Relaxed structures from a DFT study of Au on Si's site next to interstitial H in Si (Fd-3m)

They can include metastable forms, forms that only their symmetry keeps from distorting, and reference structures, such as a clean host or a free molecule. Many lattices were held, and may come from another functional. Learned potentials proposed many of the starting structures, and made any amorphous part.

A supercell with the defect (1 Au, 1 H and 215 Si atoms, charge -1, net moment 1 μB), relaxed in HSE06:
217
Lattice="16.3327 0 0 0 0 16.3327 0 -16.3327 0" pbc="T T T"
Si 0.673 -15.654 0.675
Si 6.13 -15.653 0.692
Si 11.569 -15.655 0.675
Si 3.396 -12.93 0.68
Si 8.846 -12.933 0.682
Si 14.287 -12.935 0.675
Si 0.676 -10.207 0.679
Si 6.12 -10.209 0.681
Si 11.565 -10.214 0.683
Si 3.395 -7.484 0.68
Si 8.84 -7.488 0.682
Si 14.284 -7.504 0.698
Si 0.674 -4.76 0.674
Si 6.114 -4.765 0.681
Si 11.562 -4.768 0.689
Si 3.389 -2.043 0.673
Si 8.832 -2.046 0.693
Si 14.285 -2.043 0.677
Si 4.759 -14.291 2.041
Si 10.211 -14.293 2.04
Si 15.648 -14.293 2.041
Si 2.037 -11.567 2.041
Si 7.483 -11.571 2.041
Si 12.928 -11.575 2.042
Si 4.758 -8.846 2.041
Si 10.204 -8.849 2.042
Si 2.035 -6.12 2.039
Si 7.479 -6.125 2.042
Si 12.926 -6.129 2.048
Si 4.751 -3.403 2.037
Si 10.202 -3.405 2.048
Si 15.647 -3.402 2.041
Si 2.035 -0.681 2.039
Si 7.486 -0.681 2.049
Si 12.928 -0.682 2.042
Si 15.647 -8.858 2.052
Si 3.397 -15.652 3.401
Si 8.85 -15.654 3.403
Si 14.288 -15.654 3.406
Si 0.676 -12.929 3.401
Si 6.121 -12.931 3.402
Si 11.569 -12.934 3.405
Si 3.398 -10.207 3.403
Si 8.843 -10.21 3.404
Si 14.288 -10.217 3.41
Si 0.676 -7.484 3.402
Si 6.119 -7.486 3.404
Si 11.564 -7.49 3.407
Si 3.394 -4.763 3.404
Si 8.841 -4.767 3.407
Si 14.287 -4.763 3.406
Si 0.674 -2.04 3.404
Si 6.123 -2.045 3.393
Si 11.567 -2.043 3.405
Si 4.776 -0.679 4.747
Si 2.035 -14.291 4.764
Si 7.488 -14.29 4.759
Si 12.927 -14.294 4.77
Si 4.76 -11.568 4.763
Si 10.207 -11.57 4.763
Si 15.646 -11.575 4.77
Si 2.037 -8.845 4.762
Si 7.482 -8.847 4.765
Si 12.927 -8.85 4.767
Si 4.757 -6.124 4.765
Si 10.205 -6.126 4.768
Si 15.649 -6.123 4.766
Si 2.037 -3.399 4.766
Si 7.478 -3.404 4.762
Si 12.931 -3.398 4.771
Si 10.206 -0.681 4.766
Si 15.649 -0.679 4.77
Si 6.128 -15.65 6.118
Si 11.565 -15.658 6.13
Si 0.674 -15.644 6.13
Si 3.399 -12.929 6.123
Si 8.845 -12.93 6.124
Si 14.296 -12.94 6.134
Si 0.677 -10.207 6.123
Si 6.12 -10.207 6.125
Si 11.568 -10.212 6.128
Si 3.395 -7.484 6.126
Si 8.844 -7.488 6.127
Si 14.286 -7.483 6.128
Si 0.671 -4.756 6.132
Si 6.121 -4.765 6.125
Si 11.566 -4.762 6.128
Si 3.425 -2.039 6.101
Si 8.841 -2.044 6.122
Si 14.282 -2.031 6.138
Si 2.079 -0.668 7.447
Si 4.771 -14.285 7.479
Si 10.204 -14.291 7.484
Si 15.626 -14.315 7.51
Si 2.035 -11.569 7.485
Si 7.487 -11.565 7.484
Si 12.927 -11.577 7.487
Si 4.757 -8.846 7.485
Si 10.209 -8.847 7.487
Si 15.647 -8.847 7.486
Si 2.037 -6.121 7.489
Si 7.481 -6.127 7.487
Si 12.933 -6.114 7.493
Si 4.761 -3.404 7.485
Si 10.201 -3.402 7.487
Si 15.656 -3.374 7.502
Si 7.483 -0.681 7.484
Si 12.931 -0.661 7.505
Si 8.844 -15.653 8.847
Si 3.416 -15.643 8.838
Si 0.676 -12.936 8.838
Si 6.128 -12.924 8.845
Si 3.398 -10.207 8.847
Si 8.849 -10.209 8.848
Si 14.288 -10.212 8.848
Si 0.672 -7.482 8.848
Si 6.126 -7.495 8.847
Si 11.567 -7.484 8.849
Si 8.842 -4.769 8.849
Si 0.762 -2.025 8.788
Si 6.122 -2.042 8.846
Si 11.564 -2.043 8.845
Si 14.326 -15.707 8.896
Si 11.566 -12.937 8.852
Si 3.415 -4.778 8.852
Si 14.286 -4.745 8.859
Si 7.483 -14.29 10.207
Si 12.933 -14.312 10.186
Si 2.091 -14.241 10.197
Si 10.207 -11.572 10.208
Si 15.65 -11.576 10.206
Si 4.78 -11.549 10.206
Si 7.485 -8.854 10.208
Si 2.035 -8.845 10.207
Si 12.927 -8.848 10.208
Si 4.77 -6.136 10.21
Si 10.181 -6.15 10.212
Si 15.645 -6.118 10.21
Si 2.047 -3.399 10.181
Si 7.481 -3.405 10.208
Si 12.867 -3.441 10.223
Si 4.763 -0.678 10.207
Si 10.203 -0.683 10.209
Au 15.659 -0.758 10.313
H 0.166 -1.715 11.317
Si 6.123 -15.651 11.57
Si 11.566 -15.654 11.568
Si 0.783 -15.585 11.551
Si 3.432 -12.9 11.567
Si 8.842 -12.929 11.571
Si 14.285 -12.947 11.557
Si 0.674 -10.21 11.567
Si 6.126 -10.197 11.572
Si 11.568 -10.212 11.57
Si 3.389 -7.479 11.57
Si 8.831 -7.5 11.573
Si 14.285 -7.484 11.57
Si 6.119 -4.764 11.572
Si 11.528 -4.799 11.573
Si 0.652 -4.73 11.564
Si 14.156 -2.113 11.62
Si 3.391 -2.033 11.564
Si 8.842 -2.044 11.571
Si 4.764 -14.289 12.932
Si 10.203 -14.295 12.928
Si 15.663 -14.307 12.9
Si 2.039 -11.571 12.927
Si 7.48 -11.567 12.932
Si 12.932 -11.579 12.924
Si 10.202 -8.854 12.932
Si 4.752 -8.843 12.929
Si 15.647 -8.847 12.929
Si 2.02 -6.105 12.919
Si 7.478 -6.128 12.933
Si 12.918 -6.133 12.937
Si 4.753 -3.397 12.924
Si 10.196 -3.41 12.936
Si 15.572 -3.424 12.948
Si 7.482 -0.682 12.932
Si 2.057 -0.644 12.934
Si 12.877 -0.702 12.957
Si 3.423 -15.654 14.313
Si 8.843 -15.655 14.295
Si 14.29 -15.667 14.265
Si 0.674 -12.937 14.284
Si 6.124 -12.931 14.293
Si 11.568 -12.935 14.287
Si 3.396 -10.209 14.292
Si 8.844 -10.212 14.294
Si 14.288 -10.213 14.289
Si 0.674 -7.482 14.288
Si 6.114 -7.486 14.293
Si 11.562 -7.496 14.295
Si 3.391 -4.758 14.285
Si 8.837 -4.769 14.296
Si 14.281 -4.802 14.328
Si 0.654 -2.034 14.253
Si 6.12 -2.044 14.292
Si 11.534 -2.047 14.32
Si 2.039 -14.293 15.649
Si 12.936 -14.301 15.637
Si 2.036 -8.844 15.649
Si 4.752 -6.122 15.649
Si 2.019 -3.39 15.63
Si 15.646 -0.683 15.643
Si 7.484 -14.292 15.655
Si 4.758 -11.57 15.652
Si 10.207 -11.575 15.653
Si 15.651 -11.572 15.65
Si 12.926 -8.855 15.655
Si 7.479 -8.848 15.651
Si 10.204 -6.128 15.654
Si 15.644 -6.15 15.677
Si 7.477 -3.406 15.655
Si 12.918 -3.411 15.659
Si 4.775 -0.683 15.668
Si 10.185 -0.686 15.673
